Relaxed point defects in HgMg3S4 (I-42m)

Each is one defect in a periodic cell, named by the atoms that it adds and removes. Nearby atoms may have rearranged, and its site needn't be the most stable one. Unless it was free, the lattice is the bulk crystal's, which may come from another functional.

One S vacancy (Hg8Mg24S31), relaxed in HSE06:
63
Lattice="-11.4462 0 0 0 -11.4462 0 5.7231 5.7231 11.4406" pbc="T T T"
Mg -2.787 -2.787 0.03
Hg -10.8 -10.8 0.643
S -7.28 -7.28 1.433
S -1.494 -7.202 1.435
S -4.237 -4.237 1.442
S -7.202 -1.494 1.435
S -1.375 -1.375 1.426
S -4.241 -9.968 1.476
S -9.968 -4.241 1.476
Mg -5.753 -8.613 2.83
Mg -8.613 -5.753 2.83
Mg -2.879 -5.728 2.842
Mg -5.728 -2.879 2.842
Mg -0.059 -2.847 2.813
Mg -2.847 -0.059 2.813
Mg -0.134 -8.574 2.873
Mg -8.574 -0.134 2.873
S 1.367 -7.188 4.19
S -4.369 -7.126 4.209
S -7.126 -4.369 4.209
S -1.381 -4.367 4.23
S -4.367 -1.381 4.23
S 1.35 -1.403 4.24
S -7.188 1.367 4.19
S -1.403 1.35 4.24
Mg 0.011 -5.754 5.699
Mg -5.734 -5.734 5.699
Hg -2.891 -2.891 5.691
Hg 2.861 -2.892 5.726
Mg -5.754 0.011 5.699
Mg -0.016 -0.016 5.729
Hg -2.892 2.861 5.726
Hg 2.856 2.856 5.784
S -7.104 -7.104 7.195
S -1.387 -7.119 7.178
S -4.358 -4.358 7.178
S 1.405 -4.387 7.199
S -7.119 -1.387 7.178
S -1.405 -1.405 7.182
S -4.387 1.405 7.199
S 1.362 1.362 7.206
Mg -0.002 -2.888 8.549
Mg -2.888 -0.002 8.549
Mg -2.912 -5.78 8.585
Mg -5.78 -2.912 8.585
Mg 2.857 -0.014 8.592
Mg -0.014 2.857 8.592
Mg 2.942 -5.692 8.663
Mg -5.692 2.942 8.663
S -1.483 -4.289 9.937
S -4.289 -1.483 9.937
S 1.461 -1.508 9.958
S -1.508 1.461 9.958
S 4.232 1.494 9.955
S 1.494 4.232 9.955
S 4.354 -4.29 10.073
S -4.29 4.354 10.073
Mg -2.865 -2.865 11.3
Hg 0.053 -5.725 11.429
Mg 2.884 -2.911 11.39
Hg -0.007 -0.007 11.426
Hg -5.725 0.053 11.429
Mg -2.911 2.884 11.39
